Relaxed structures from a DFT study of these cases:
- a 2-atom Rh cluster on θ-TaN(0001), with a full layer of NH in the places of the next N
- a single Rh adatom on θ-TaN(0001), with a full layer of NH in the places of the next N
- a 3-atom Rh cluster on θ-TaN(0001), with a full layer of NH in the places of the next N
- a 4-atom Rh cluster on θ-TaN(0001), with a full layer of NH in the places of the next N
- a 5-atom Rh cluster on θ-TaN(0001), with a full layer of NH in the places of the next N
- a 6-atom Rh cluster on θ-TaN(0001), with a full layer of NH in the places of the next N

They can include metastable forms and reference structures, such as a clean host or a free molecule. Learned potentials proposed many of the starting structures, and made any amorphous part.

A slab (H12N48Rh4Ta48, net moment 3.2 μB), relaxed in PBEsol with the first 36 atoms held:
112
Lattice="10.1499 0 0 -5.0749 8.79 0 0 0 29.4" pbc="T T F"
Ta 0 0 2
Ta 5.075 0 2
Ta 2.537 1.465 2
Ta 7.612 1.465 2
Ta 0 2.93 2
Ta 5.075 2.93 2
Ta -2.538 4.395 2
Ta 2.537 4.395 2
Ta 0 5.86 2
Ta 5.075 5.86 2
Ta -2.538 7.325 2
Ta 2.537 7.325 2
N 3.383 0 3.44
N 8.458 0 3.44
N 0.846 1.465 3.44
N 5.921 1.465 3.44
N -1.692 2.93 3.44
N 3.383 2.93 3.44
N 0.846 4.395 3.44
N 5.921 4.395 3.44
N -1.692 5.86 3.44
N 3.383 5.86 3.44
N -4.229 7.325 3.44
N 0.846 7.325 3.44
Ta 0 0 4.88
Ta 5.075 0 4.88
Ta 2.537 1.465 4.88
Ta 7.612 1.465 4.88
Ta 0 2.93 4.88
Ta 5.075 2.93 4.88
Ta -2.538 4.395 4.88
Ta 2.537 4.395 4.88
Ta 0 5.86 4.88
Ta 5.075 5.86 4.88
Ta -2.538 7.325 4.88
Ta 2.537 7.325 4.88
N 3.384 0.002 6.308
N 8.456 0 6.309
N 0.846 1.466 6.309
N 5.921 1.465 6.31
N -1.691 2.928 6.309
N 3.383 2.93 6.31
N 0.846 4.394 6.309
N 5.92 4.393 6.307
N -1.691 5.859 6.307
N 3.381 5.86 6.308
N -4.23 7.326 6.306
N 0.845 7.326 6.31
Ta -0.001 0.002 7.755
Ta 5.075 0 7.762
Ta 2.538 1.466 7.761
Ta 7.611 1.464 7.762
Ta 0 2.93 7.761
Ta 5.074 2.929 7.761
Ta 2.536 4.395 7.761
Ta 7.613 4.393 7.756
Ta 0 5.86 7.76
Ta 5.073 5.859 7.753
Ta -2.537 7.326 7.753
Ta 2.535 7.325 7.761
N 5.921 4.396 9.149
N -1.695 5.86 9.148
N -4.228 7.324 9.143
N 0.848 1.465 9.158
N 5.92 1.466 9.165
N 3.385 2.933 9.162
N 8.458 2.929 9.159
N 0.845 4.396 9.162
N 3.384 5.86 9.155
N 0.842 7.326 9.162
N -1.694 8.787 9.153
N 3.383 8.788 9.158
Ta -0.001 0.001 10.604
Ta 2.538 1.465 10.624
Ta 7.612 1.462 10.627
Ta 0 2.928 10.624
Ta 5.078 2.935 10.626
Ta -2.538 4.396 10.61
Ta 2.538 4.396 10.626
Ta -0.004 5.858 10.62
Ta 5.077 5.86 10.599
Ta -2.538 7.323 10.61
Ta 2.534 7.323 10.622
Ta -0.005 8.789 10.63
N 3.383 0.015 11.844
N 0.849 1.461 11.844
N -1.69 2.932 11.845
N 3.385 2.936 11.85
N 0.844 4.395 11.849
N 5.925 4.403 11.831
N -1.691 5.861 11.822
N 3.39 5.867 11.842
N 0.845 7.326 11.849
N 5.913 7.33 11.804
N 3.388 8.782 11.845
N 5.923 1.467 11.852
H 0.861 1.403 12.865
H 5.915 1.479 12.872
H 3.397 2.931 12.871
H -1.721 2.992 12.866
H 0.833 4.415 12.87
H 5.949 4.556 12.881
H -1.788 5.881 12.884
H 3.508 5.888 12.862
H 0.829 7.325 12.869
H 5.918 7.312 12.864
H -1.816 8.665 12.885
H 3.456 8.748 12.868
Rh -2.509 7.947 14.843
Rh -1.967 5.707 14.942
Rh 5.397 7.391 14.901
Rh 5.943 5.148 14.964

A slab (H12N48Rh4Ta48, net moment 3.4 μB), relaxed in PBEsol with the first 36 atoms held:
112
Lattice="10.1499 0 0 -5.0749 8.79 0 0 0 29.4" pbc="T T F"
Ta 0 0 2
Ta 5.075 0 2
Ta 2.537 1.465 2
Ta 7.612 1.465 2
Ta 0 2.93 2
Ta 5.075 2.93 2
Ta -2.538 4.395 2
Ta 2.537 4.395 2
Ta 0 5.86 2
Ta 5.075 5.86 2
Ta -2.538 7.325 2
Ta 2.537 7.325 2
N 3.383 0 3.44
N 8.458 0 3.44
N 0.846 1.465 3.44
N 5.921 1.465 3.44
N -1.692 2.93 3.44
N 3.383 2.93 3.44
N 0.846 4.395 3.44
N 5.921 4.395 3.44
N -1.692 5.86 3.44
N 3.383 5.86 3.44
N -4.229 7.325 3.44
N 0.846 7.325 3.44
Ta 0 0 4.88
Ta 5.075 0 4.88
Ta 2.537 1.465 4.88
Ta 7.612 1.465 4.88
Ta 0 2.93 4.88
Ta 5.075 2.93 4.88
Ta -2.538 4.395 4.88
Ta 2.537 4.395 4.88
Ta 0 5.86 4.88
Ta 5.075 5.86 4.88
Ta -2.538 7.325 4.88
Ta 2.537 7.325 4.88
N 8.459 0.001 6.311
N 0.846 1.463 6.308
N 5.921 1.465 6.311
N 3.385 2.928 6.308
N 8.455 2.93 6.308
N 0.846 4.395 6.304
N 5.919 4.395 6.31
N -1.694 5.86 6.308
N 3.385 5.862 6.308
N -4.23 7.325 6.311
N 0.847 7.327 6.308
N -1.691 8.789 6.31
Ta 5.076 0.001 7.762
Ta 2.539 1.462 7.758
Ta 7.611 1.465 7.763
Ta -0.001 2.928 7.751
Ta 5.075 2.929 7.763
Ta 2.539 4.395 7.751
Ta 7.608 4.395 7.759
Ta -0.001 5.862 7.752
Ta 5.075 5.861 7.763
Ta -2.539 7.324 7.762
Ta 2.539 7.328 7.761
Ta -5.075 8.789 7.763
N 0.845 4.395 9.139
N 8.461 0.005 9.165
N 0.848 1.466 9.152
N 5.922 1.466 9.167
N -1.692 2.933 9.151
N 3.382 2.929 9.153
N 5.915 4.396 9.164
N -1.691 5.858 9.153
N 3.381 5.861 9.153
N -4.23 7.326 9.168
N 0.848 7.324 9.154
N -1.688 8.785 9.161
Ta 0.003 0.005 10.633
Ta 2.541 1.459 10.616
Ta 7.616 1.472 10.633
Ta -0.002 2.928 10.594
Ta 5.07 2.929 10.629
Ta 2.537 4.395 10.593
Ta 7.608 4.395 10.622
Ta 0 5.861 10.593
Ta 5.066 5.861 10.633
Ta -2.536 7.32 10.628
Ta 2.539 7.327 10.626
Ta 0.004 8.786 10.628
N 0.857 1.48 11.837
N -1.684 2.944 11.84
N 3.367 2.932 11.838
N 0.845 4.394 11.791
N -1.685 5.852 11.839
N 3.368 5.857 11.844
N 0.849 7.315 11.841
N -1.688 8.786 11.848
N 8.459 0.003 11.853
N 5.919 1.465 11.854
N 5.916 4.396 11.851
N -4.227 7.325 11.855
H 0.848 4.4 12.833
H 3.381 0.009 12.869
H 5.923 1.467 12.874
H 0.878 1.672 12.867
H -1.519 3.05 12.879
H 3.23 3.008 12.861
H 5.936 4.4 12.871
H 3.219 5.746 12.876
H -1.535 5.788 12.863
H 0.817 7.158 12.866
H -4.224 7.327 12.874
H 3.378 8.785 12.873
Rh 1.441 2.803 14.811
Rh 2.241 4.976 14.849
Rh -0.725 3.601 14.854
Rh 0.073 5.771 14.902

A slab (H12N48Rh4Ta48), relaxed in PBEsol with the first 36 atoms held:
112
Lattice="10.1499 0 0 -5.0749 8.79 0 0 0 29.4" pbc="T T F"
Ta 0 0 2
Ta 5.075 0 2
Ta 2.537 1.465 2
Ta 7.612 1.465 2
Ta 0 2.93 2
Ta 5.075 2.93 2
Ta -2.538 4.395 2
Ta 2.537 4.395 2
Ta 0 5.86 2
Ta 5.075 5.86 2
Ta -2.538 7.325 2
Ta 2.537 7.325 2
N 3.383 0 3.44
N 8.458 0 3.44
N 0.846 1.465 3.44
N 5.921 1.465 3.44
N -1.692 2.93 3.44
N 3.383 2.93 3.44
N 0.846 4.395 3.44
N 5.921 4.395 3.44
N -1.692 5.86 3.44
N 3.383 5.86 3.44
N -4.229 7.325 3.44
N 0.846 7.325 3.44
Ta 0 0 4.88
Ta 5.075 0 4.88
Ta 2.537 1.465 4.88
Ta 7.612 1.465 4.88
Ta 0 2.93 4.88
Ta 5.075 2.93 4.88
Ta -2.538 4.395 4.88
Ta 2.537 4.395 4.88
Ta 0 5.86 4.88
Ta 5.075 5.86 4.88
Ta -2.538 7.325 4.88
Ta 2.537 7.325 4.88
N 3.384 -0.001 6.309
N 8.458 0 6.309
N 0.845 1.465 6.307
N 5.921 1.465 6.309
N 3.383 2.929 6.308
N 8.456 2.931 6.308
N 0.846 4.397 6.308
N 5.921 4.394 6.309
N -1.692 5.86 6.309
N 3.383 5.86 6.31
N 0.847 7.325 6.308
N 5.92 7.324 6.309
Ta 0.002 2.93 7.749
Ta 5.078 0.002 7.757
Ta 2.537 1.463 7.754
Ta 7.617 1.466 7.758
Ta 5.075 2.928 7.76
Ta -2.538 4.398 7.758
Ta 2.538 4.392 7.757
Ta -0.001 5.864 7.758
Ta 5.074 5.857 7.758
Ta -2.539 7.327 7.759
Ta 2.54 7.324 7.758
Ta -5.073 8.788 7.754
N 3.38 0.009 9.165
N 0.853 1.459 9.159
N 5.928 1.469 9.16
N -1.686 2.937 9.15
N 3.376 2.916 9.169
N 0.845 4.396 9.15
N 5.916 4.392 9.16
N 3.382 5.849 9.159
N -1.696 5.87 9.161
N 0.851 7.326 9.157
N 5.915 7.323 9.163
N 3.395 8.787 9.168
Ta 5.097 0.006 10.608
Ta 2.537 1.451 10.633
Ta 7.624 1.471 10.619
Ta 5.075 2.922 10.623
Ta -0.012 2.962 10.594
Ta -2.542 4.405 10.62
Ta 2.533 4.389 10.615
Ta 5.064 5.842 10.617
Ta -0.004 5.871 10.621
Ta -2.543 7.331 10.615
Ta 2.544 7.315 10.619
Ta 5.071 8.769 10.627
N 0.773 1.483 11.842
N 5.939 1.464 11.842
N -1.699 2.943 11.843
N 0.84 4.401 11.846
N 0.854 7.325 11.846
N 8.419 0.001 11.87
N 3.402 2.924 11.916
N 5.922 4.394 11.852
N -1.689 5.864 11.851
N 3.377 5.851 11.853
N -4.22 7.309 11.896
N -1.62 8.762 11.875
H 0.538 2.212 12.646
H 8.319 0.042 12.897
H 5.908 1.459 12.864
H -1.649 2.896 12.867
H 3.311 3.36 12.868
H 0.855 4.341 12.874
H 5.922 4.358 12.873
H -1.696 5.861 12.873
H 3.353 5.884 12.875
H 5.88 6.936 12.87
H 0.857 7.345 12.867
H -1.579 8.43 12.874
Rh 0.553 0.208 13.389
Rh 2.701 1.426 13.417
Rh 0.822 2.223 14.864
Rh 1.931 0.203 15.399

A slab (H12N48Rh4Ta48, net moment 3.7 μB), relaxed in PBEsol with the first 36 atoms held:
112
Lattice="10.1499 0 0 -5.0749 8.79 0 0 0 29.4" pbc="T T F"
Ta 0 0 2
Ta 5.075 0 2
Ta 2.537 1.465 2
Ta 7.612 1.465 2
Ta 0 2.93 2
Ta 5.075 2.93 2
Ta -2.538 4.395 2
Ta 2.537 4.395 2
Ta 0 5.86 2
Ta 5.075 5.86 2
Ta -2.538 7.325 2
Ta 2.537 7.325 2
N 3.383 0 3.44
N 8.458 0 3.44
N 0.846 1.465 3.44
N 5.921 1.465 3.44
N -1.692 2.93 3.44
N 3.383 2.93 3.44
N 0.846 4.395 3.44
N 5.921 4.395 3.44
N -1.692 5.86 3.44
N 3.383 5.86 3.44
N -4.229 7.325 3.44
N 0.846 7.325 3.44
Ta 0 0 4.88
Ta 5.075 0 4.88
Ta 2.537 1.465 4.88
Ta 7.612 1.465 4.88
Ta 0 2.93 4.88
Ta 5.075 2.93 4.88
Ta -2.538 4.395 4.88
Ta 2.537 4.395 4.88
Ta 0 5.86 4.88
Ta 5.075 5.86 4.88
Ta -2.538 7.325 4.88
Ta 2.537 7.325 4.88
N 0.847 1.465 6.306
N 5.918 1.465 6.308
N -1.693 2.931 6.307
N 3.384 2.931 6.309
N 0.847 4.397 6.308
N 5.92 4.395 6.31
N -1.692 5.86 6.309
N 3.384 5.859 6.309
N -4.228 7.323 6.308
N 0.844 7.325 6.309
N -1.692 8.789 6.309
N 3.382 8.789 6.306
Ta 0 -0.001 7.753
Ta 5.074 0 7.759
Ta 2.539 1.465 7.756
Ta 7.61 1.466 7.753
Ta 0 2.932 7.753
Ta 5.074 2.931 7.76
Ta -2.538 4.396 7.76
Ta 2.538 4.396 7.759
Ta -0.001 5.861 7.76
Ta 5.075 5.859 7.76
Ta -2.537 7.324 7.76
Ta 2.536 7.324 7.756
N 8.461 0.002 9.145
N 0.843 1.463 9.144
N -1.691 2.929 9.148
N 5.921 1.466 9.155
N 3.382 2.931 9.158
N 0.844 4.395 9.155
N 5.922 4.395 9.162
N -1.692 5.858 9.161
N 3.385 5.861 9.158
N -4.232 7.33 9.152
N 0.846 7.326 9.158
N -1.694 8.789 9.158
Ta -0.002 0.002 10.612
Ta 5.073 0.002 10.619
Ta 2.539 1.467 10.608
Ta 7.614 1.465 10.602
Ta -0.001 2.928 10.601
Ta 5.075 2.93 10.623
Ta -2.535 4.39 10.624
Ta 2.537 4.398 10.619
Ta -0.001 5.859 10.623
Ta 5.074 5.862 10.625
Ta -2.539 7.326 10.624
Ta 2.535 7.325 10.609
N 3.382 0 11.845
N 0.857 1.467 11.809
N 5.922 1.462 11.842
N -1.688 2.923 11.828
N 3.379 2.931 11.845
N 0.848 4.391 11.842
N 5.921 4.392 11.85
N -1.689 5.859 11.85
N 3.384 5.861 11.845
N -4.218 7.308 11.843
N 0.847 7.329 11.845
N 3.377 8.782 11.81
H 3.344 0.01 12.867
H 8.488 0.042 12.874
H 0.803 1.464 12.872
H 6.013 1.455 12.863
H -1.612 2.801 12.883
H 3.345 2.905 12.867
H 0.809 4.305 12.863
H 5.932 4.399 12.871
H -1.7 5.853 12.871
H 3.395 5.895 12.867
H 0.884 7.343 12.867
H -4.306 7.468 12.886
Rh -4.793 8.367 14.831
Rh 8.204 0.174 14.923
Rh 0.872 1.807 14.92
Rh -1.357 2.405 14.974

A slab (H12N48Rh4Ta48, net moment 3.7 μB), relaxed in PBEsol with the first 36 atoms held:
112
Lattice="10.1499 0 0 -5.0749 8.79 0 0 0 29.4" pbc="T T F"
Ta 0 0 2
Ta 5.075 0 2
Ta 2.537 1.465 2
Ta 7.612 1.465 2
Ta 0 2.93 2
Ta 5.075 2.93 2
Ta -2.538 4.395 2
Ta 2.537 4.395 2
Ta 0 5.86 2
Ta 5.075 5.86 2
Ta -2.538 7.325 2
Ta 2.537 7.325 2
N 3.383 0 3.44
N 8.458 0 3.44
N 0.846 1.465 3.44
N 5.921 1.465 3.44
N -1.692 2.93 3.44
N 3.383 2.93 3.44
N 0.846 4.395 3.44
N 5.921 4.395 3.44
N -1.692 5.86 3.44
N 3.383 5.86 3.44
N -4.229 7.325 3.44
N 0.846 7.325 3.44
Ta 0 0 4.88
Ta 5.075 0 4.88
Ta 2.537 1.465 4.88
Ta 7.612 1.465 4.88
Ta 0 2.93 4.88
Ta 5.075 2.93 4.88
Ta -2.538 4.395 4.88
Ta 2.537 4.395 4.88
Ta 0 5.86 4.88
Ta 5.075 5.86 4.88
Ta -2.538 7.325 4.88
Ta 2.537 7.325 4.88
N 3.384 0.002 6.308
N 8.456 0 6.308
N 0.847 1.466 6.308
N 5.921 1.465 6.31
N -1.691 2.928 6.309
N 3.383 2.93 6.309
N 0.846 4.394 6.309
N 5.92 4.393 6.307
N -1.69 5.859 6.307
N 3.38 5.86 6.308
N -4.23 7.326 6.305
N 0.845 7.326 6.309
Ta -0.001 0.002 7.755
Ta 5.075 0.001 7.761
Ta 2.538 1.466 7.76
Ta 7.611 1.464 7.761
Ta 0 2.93 7.76
Ta 5.075 2.929 7.76
Ta -2.537 4.393 7.755
Ta 2.537 4.394 7.76
Ta 0 5.86 7.758
Ta 5.073 5.859 7.752
Ta -2.537 7.326 7.752
Ta 2.535 7.325 7.759
N 5.922 4.396 9.149
N -1.695 5.861 9.147
N -4.226 7.324 9.143
N 0.848 1.465 9.156
N 5.92 1.466 9.163
N 3.386 2.932 9.161
N 8.457 2.929 9.157
N 0.845 4.395 9.16
N 3.385 5.86 9.154
N 0.842 7.326 9.16
N -1.695 8.786 9.152
N 3.383 8.788 9.157
Ta -0.002 0.002 10.602
Ta 2.537 1.466 10.622
Ta 7.612 1.463 10.624
Ta -0.001 2.928 10.621
Ta 5.077 2.934 10.624
Ta -2.538 4.396 10.608
Ta 2.539 4.396 10.623
Ta -0.002 5.858 10.616
Ta 5.077 5.86 10.597
Ta -2.537 7.324 10.61
Ta 2.534 7.323 10.62
Ta -0.004 8.788 10.628
N 3.386 0.019 11.843
N 0.848 1.462 11.843
N -1.69 2.931 11.844
N 3.384 2.935 11.849
N 0.845 4.394 11.847
N 5.925 4.402 11.829
N -1.687 5.861 11.818
N 3.388 5.866 11.841
N 0.846 7.325 11.848
N 5.911 7.333 11.802
N 3.387 8.782 11.844
N 5.923 1.466 11.851
H 0.861 1.403 12.865
H 5.914 1.476 12.872
H 3.394 2.929 12.871
H -1.722 2.992 12.865
H 0.831 4.414 12.869
H 5.954 4.554 12.88
H -1.781 5.882 12.881
H 3.504 5.885 12.862
H 0.827 7.324 12.869
H 5.921 7.309 12.862
H -1.811 8.667 12.885
H 3.452 8.749 12.867
Rh -2.499 7.923 14.836
Rh -1.946 5.686 14.935
Rh 5.408 7.366 14.897
Rh 5.965 5.126 14.967

A slab (H12N48Rh4Ta48), relaxed in PBEsol with the first 36 atoms held:
112
Lattice="10.1499 0 0 -5.0749 8.79 0 0 0 29.4" pbc="T T F"
Ta 0 0 2
Ta 5.075 0 2
Ta 2.537 1.465 2
Ta 7.612 1.465 2
Ta 0 2.93 2
Ta 5.075 2.93 2
Ta -2.538 4.395 2
Ta 2.537 4.395 2
Ta 0 5.86 2
Ta 5.075 5.86 2
Ta -2.538 7.325 2
Ta 2.537 7.325 2
N 3.383 0 3.44
N 8.458 0 3.44
N 0.846 1.465 3.44
N 5.921 1.465 3.44
N -1.692 2.93 3.44
N 3.383 2.93 3.44
N 0.846 4.395 3.44
N 5.921 4.395 3.44
N -1.692 5.86 3.44
N 3.383 5.86 3.44
N -4.229 7.325 3.44
N 0.846 7.325 3.44
Ta 0 0 4.88
Ta 5.075 0 4.88
Ta 2.537 1.465 4.88
Ta 7.612 1.465 4.88
Ta 0 2.93 4.88
Ta 5.075 2.93 4.88
Ta -2.538 4.395 4.88
Ta 2.537 4.395 4.88
Ta 0 5.86 4.88
Ta 5.075 5.86 4.88
Ta -2.538 7.325 4.88
Ta 2.537 7.325 4.88
N 3.384 -0.001 6.308
N 8.456 0 6.307
N 0.845 1.467 6.305
N 5.92 1.465 6.31
N -1.693 2.931 6.31
N 3.384 2.932 6.307
N 0.845 4.396 6.31
N 5.921 4.395 6.309
N -1.691 5.859 6.309
N 3.384 5.86 6.31
N -4.229 7.324 6.308
N 0.845 7.324 6.309
Ta 0.001 0 7.747
Ta 2.537 1.464 7.745
Ta 5.077 0.001 7.758
Ta 7.613 1.466 7.759
Ta -0.002 2.931 7.754
Ta 5.074 2.931 7.76
Ta -2.538 4.396 7.762
Ta 2.536 4.394 7.759
Ta -0.001 5.86 7.762
Ta 5.074 5.859 7.76
Ta -2.538 7.325 7.758
Ta 2.537 7.326 7.759
N 0.853 1.447 9.143
N 3.384 0.004 9.159
N 8.467 0 9.164
N 5.923 1.469 9.161
N 3.379 2.923 9.163
N 8.457 2.93 9.156
N 0.845 4.394 9.157
N 5.913 4.394 9.166
N -1.696 5.867 9.165
N 3.38 5.859 9.161
N 0.851 7.328 9.163
N 5.916 7.33 9.164
Ta 5.091 0.007 10.619
Ta 2.546 1.45 10.606
Ta 7.617 1.479 10.621
Ta -0.004 2.933 10.621
Ta 5.074 2.925 10.622
Ta 2.523 4.396 10.621
Ta 7.604 4.403 10.629
Ta -0.003 5.867 10.628
Ta 5.059 5.856 10.624
Ta -2.542 7.336 10.612
Ta 2.544 7.318 10.614
Ta -5.066 8.78 10.612
N 0.827 1.528 11.817
N 8.451 2.941 11.847
N 0.844 4.402 11.85
N 8.452 0.019 11.892
N 5.927 1.467 11.851
N 3.366 2.942 11.892
N 5.915 4.395 11.857
N -1.694 5.864 11.855
N 3.376 5.854 11.85
N 0.849 7.328 11.852
N 5.916 7.306 11.91
N -1.668 8.777 11.885
H 5.908 1.485 12.873
H -1.6 2.868 12.866
H 3.487 3.169 12.903
H 0.867 4.274 12.868
H 5.921 4.373 12.878
H -1.686 5.86 12.877
H 3.37 5.876 12.872
H -4.03 7.029 12.89
H 0.86 7.309 12.873
H -1.539 8.545 12.892
H 3.032 8.753 12.871
Rh 0.112 0.186 13.329
Rh 2.22 1.417 13.289
H 9.368 1.315 14.352
Rh 0.534 2.109 14.999
Rh 1.686 0.036 15.254

A slab (H12N48Rh4Ta48), relaxed in PBEsol with the first 36 atoms held:
112
Lattice="10.1499 0 0 -5.0749 8.79 0 0 0 29.4" pbc="T T F"
Ta 0 0 2
Ta 5.075 0 2
Ta 2.537 1.465 2
Ta 7.612 1.465 2
Ta 0 2.93 2
Ta 5.075 2.93 2
Ta -2.538 4.395 2
Ta 2.537 4.395 2
Ta 0 5.86 2
Ta 5.075 5.86 2
Ta -2.538 7.325 2
Ta 2.537 7.325 2
N 3.383 0 3.44
N 8.458 0 3.44
N 0.846 1.465 3.44
N 5.921 1.465 3.44
N -1.692 2.93 3.44
N 3.383 2.93 3.44
N 0.846 4.395 3.44
N 5.921 4.395 3.44
N -1.692 5.86 3.44
N 3.383 5.86 3.44
N -4.229 7.325 3.44
N 0.846 7.325 3.44
Ta 0 0 4.88
Ta 5.075 0 4.88
Ta 2.537 1.465 4.88
Ta 7.612 1.465 4.88
Ta 0 2.93 4.88
Ta 5.075 2.93 4.88
Ta -2.538 4.395 4.88
Ta 2.537 4.395 4.88
Ta 0 5.86 4.88
Ta 5.075 5.86 4.88
Ta -2.538 7.325 4.88
Ta 2.537 7.325 4.88
N 0.845 1.466 6.31
N 5.92 1.463 6.305
N -1.691 2.931 6.308
N 3.381 2.93 6.307
N 0.845 4.396 6.309
N 5.921 4.396 6.308
N -1.691 5.861 6.309
N 3.383 5.86 6.31
N -4.228 7.325 6.309
N 0.845 7.324 6.31
N -1.692 8.789 6.31
N 3.384 8.788 6.307
Ta 7.612 1.466 7.748
Ta 5.076 2.93 7.746
Ta 10.148 0 7.758
Ta 2.539 1.464 7.759
Ta 0.001 2.929 7.76
Ta -2.538 4.395 7.758
Ta 2.537 4.394 7.76
Ta -0.001 5.859 7.762
Ta 5.073 5.862 7.759
Ta -2.537 7.324 7.762
Ta 2.536 7.326 7.759
Ta 0 8.788 7.754
N 5.932 1.48 9.144
N 3.384 0 9.157
N 8.454 0.007 9.164
N 0.848 1.463 9.161
N 3.391 2.929 9.163
N 8.456 2.924 9.164
N 0.85 4.389 9.166
N 5.917 4.394 9.159
N -1.696 5.853 9.165
N 3.378 5.861 9.162
N 0.846 7.325 9.156
N 5.915 7.328 9.163
Ta 0.003 0.009 10.614
Ta 2.544 1.452 10.62
Ta 7.618 1.478 10.612
Ta 0.011 2.919 10.624
Ta 5.083 2.945 10.606
Ta 2.542 4.397 10.622
Ta 7.605 4.385 10.612
Ta -0.004 5.849 10.628
Ta 5.06 5.871 10.619
Ta -2.542 7.319 10.627
Ta 2.523 7.324 10.622
Ta -0.001 8.785 10.622
N 5.877 1.418 11.82
N 0.838 7.312 11.847
N 0.854 1.461 11.85
N -1.674 2.937 11.909
N 3.381 2.909 11.893
N 0.848 4.391 11.856
N 5.919 4.423 11.885
N -1.694 5.857 11.855
N 3.378 5.864 11.852
N 5.916 7.327 11.852
N -1.697 8.785 11.85
N 3.368 8.776 11.893
H 3.48 0.081 12.869
H 0.839 1.446 12.872
H 3.118 2.898 12.902
H -1.528 3.241 12.89
H 0.864 4.407 12.877
H 6.061 4.65 12.891
H 3.373 5.839 12.873
H -1.693 5.864 12.876
H -4.22 7.346 12.873
H 0.852 7.426 12.867
H 3.612 8.516 12.87
Rh 7.381 1.462 13.329
Rh 5.266 2.679 13.291
H 6.846 0.124 14.339
Rh 5.5 0.868 14.995
Rh 6.726 2.896 15.26

A slab (H12N48Rh4Ta48, net moment 1.7 μB), relaxed in PBEsol with the first 36 atoms held:
112
Lattice="10.1499 0 0 -5.0749 8.79 0 0 0 29.4" pbc="T T F"
Ta 0 0 2
Ta 5.075 0 2
Ta 2.537 1.465 2
Ta 7.612 1.465 2
Ta 0 2.93 2
Ta 5.075 2.93 2
Ta -2.538 4.395 2
Ta 2.537 4.395 2
Ta 0 5.86 2
Ta 5.075 5.86 2
Ta -2.538 7.325 2
Ta 2.537 7.325 2
N 3.383 0 3.44
N 8.458 0 3.44
N 0.846 1.465 3.44
N 5.921 1.465 3.44
N -1.692 2.93 3.44
N 3.383 2.93 3.44
N 0.846 4.395 3.44
N 5.921 4.395 3.44
N -1.692 5.86 3.44
N 3.383 5.86 3.44
N -4.229 7.325 3.44
N 0.846 7.325 3.44
Ta 0 0 4.88
Ta 5.075 0 4.88
Ta 2.537 1.465 4.88
Ta 7.612 1.465 4.88
Ta 0 2.93 4.88
Ta 5.075 2.93 4.88
Ta -2.538 4.395 4.88
Ta 2.537 4.395 4.88
Ta 0 5.86 4.88
Ta 5.075 5.86 4.88
Ta -2.538 7.325 4.88
Ta 2.537 7.325 4.88
N 3.382 0.002 6.308
N 8.457 0 6.308
N 0.846 1.467 6.311
N 5.921 1.466 6.307
N -1.691 2.929 6.309
N 3.381 2.93 6.31
N 0.847 4.394 6.31
N 5.92 4.395 6.31
N -1.691 5.859 6.307
N 3.383 5.859 6.31
N 0.847 7.325 6.308
N 5.919 7.325 6.308
Ta -2.536 7.324 7.749
Ta -0.002 8.788 7.75
Ta 2.534 1.464 7.761
Ta 7.612 1.465 7.757
Ta -0.001 2.933 7.761
Ta 5.072 2.928 7.758
Ta -2.538 4.396 7.756
Ta 2.536 4.394 7.763
Ta 0.001 5.86 7.755
Ta 5.076 5.859 7.759
Ta 2.539 7.321 7.756
Ta 5.074 8.789 7.757
N -1.704 8.776 9.14
N 0.839 1.463 9.167
N 5.92 1.463 9.151
N -1.692 2.936 9.16
N 3.373 2.925 9.169
N 0.842 4.402 9.17
N 5.919 4.394 9.158
N -1.69 5.875 9.152
N 3.388 5.852 9.163
N -4.217 7.326 9.162
N 0.845 7.316 9.154
N 3.391 8.789 9.159
Ta 0.001 0.006 10.606
Ta 7.613 1.465 10.615
Ta -0.017 2.935 10.626
Ta 5.069 2.926 10.613
Ta 2.536 4.402 10.63
Ta 7.602 4.391 10.617
Ta 5.077 5.845 10.622
Ta 0.009 5.873 10.635
Ta -2.539 7.337 10.631
Ta 2.558 7.314 10.617
Ta 0.003 8.789 10.596
Ta 2.518 1.468 10.657
N 8.46 0.002 11.843
N 3.467 0.081 11.791
N 5.93 1.48 11.833
N 8.449 2.909 11.844
N 5.898 4.373 11.845
N 0.894 7.38 11.822
N 0.798 1.466 11.863
N 3.397 2.954 11.868
N 0.824 4.378 11.91
N -1.709 5.788 11.853
N 3.386 5.861 11.853
N 5.912 7.276 11.912
H 5.505 7.668 12.786
H 8.425 0.04 12.863
H 5.878 1.425 12.854
H 0.802 1.466 12.889
H -1.699 2.975 12.865
H 3.435 2.992 12.893
H 1.05 4.175 12.912
H 5.919 4.355 12.866
H 3.381 5.874 12.874
H 0.8 7.453 12.851
Rh -2.637 6.843 13.325
Rh -0.479 5.592 13.407
Rh 3.149 0.38 13.609
H 4.21 0.138 14.944
H -0.426 5.491 15.146
Rh -1.043 7.227 15.146
